Relaxed point defects in Cs2SnI2Cl2 (Fmm2)

Each is one defect in a periodic cell, named by the atoms that it adds and removes. Nearby atoms may have rearranged, and its site needn't be the most stable one. Unless it was free, the lattice is the bulk crystal's, which may come from another functional.

Sn in place of one Cs atom (Cl16Cs15I16Sn9, charge +1), relaxed in r2SCAN+rVV10:
56
Lattice="0 -7.8861 -7.8543 0 -7.8861 7.8543 -18.7984 0 -7.8543" pbc="T T T"
Cl -18.777 -9.767 -13.682
Cl -18.778 -6.008 -13.681
I -12.604 -7.876 -12.311
Sn -18.787 -11.834 -11.657
Sn -9.377 -7.884 -11.723
Sn -18.785 -3.94 -11.657
Cs -16.369 -7.888 -11.624
Cl -9.607 -6.004 -9.755
Cl -18.785 -9.948 -9.745
Cl -9.615 -9.756 -9.748
Cl -18.784 -5.827 -9.745
Cl -18.796 -2.049 -9.738
I -12.606 -12.512 -7.712
Sn -9.377 -11.883 -7.731
Cs -16.37 -11.817 -7.711
Sn -18.774 -7.888 -7.736
I -15.533 -7.89 -7.715
Cs -11.794 -7.871 -7.708
Cs -7.093 -7.884 -7.712
I -3.016 -7.887 -7.732
Sn -0.034 -7.888 -7.729
Cs -16.365 -3.965 -7.711
Sn -9.376 -3.888 -7.728
I -12.599 -3.288 -7.707
Cl -9.211 -13.684 -5.787
Cl -9.608 -9.941 -5.832
Cl -18.779 -9.768 -5.822
Cl -18.776 -6.007 -5.822
Cl -9.596 -5.857 -5.804
Cl -9.212 -2.091 -5.78
I -6.269 -7.89 -3.893
I -15.614 -11.829 -3.781
Cs -11.823 -11.824 -3.789
Cs -6.951 -11.827 -3.786
I -3.14 -11.83 -3.786
Cs -16.367 -7.888 -3.806
Cs -2.42 -7.887 -3.764
Cs -6.946 -3.95 -3.79
I -15.618 -3.943 -3.778
Cs -11.821 -3.943 -3.791
I -3.139 -3.944 -3.789
Sn -9.375 -7.888 -3.739
I -12.603 -7.882 -3.145
Cl 0.001 -13.726 -1.884
Cl -9.208 -9.825 -1.89
Cl -9.203 -5.966 -1.919
I -6.272 -11.933 0.134
Cs -2.423 -11.8 0.133
I -15.365 -7.895 0.121
Sn -12.413 -7.883 0.132
Cs -6.943 -7.89 0.132
I -3.124 -7.887 0.137
Cs -2.424 -3.974 0.134
I -6.279 -3.838 0.132
Cs -2.427 -7.886 4.032
I -6.275 -7.887 4.165
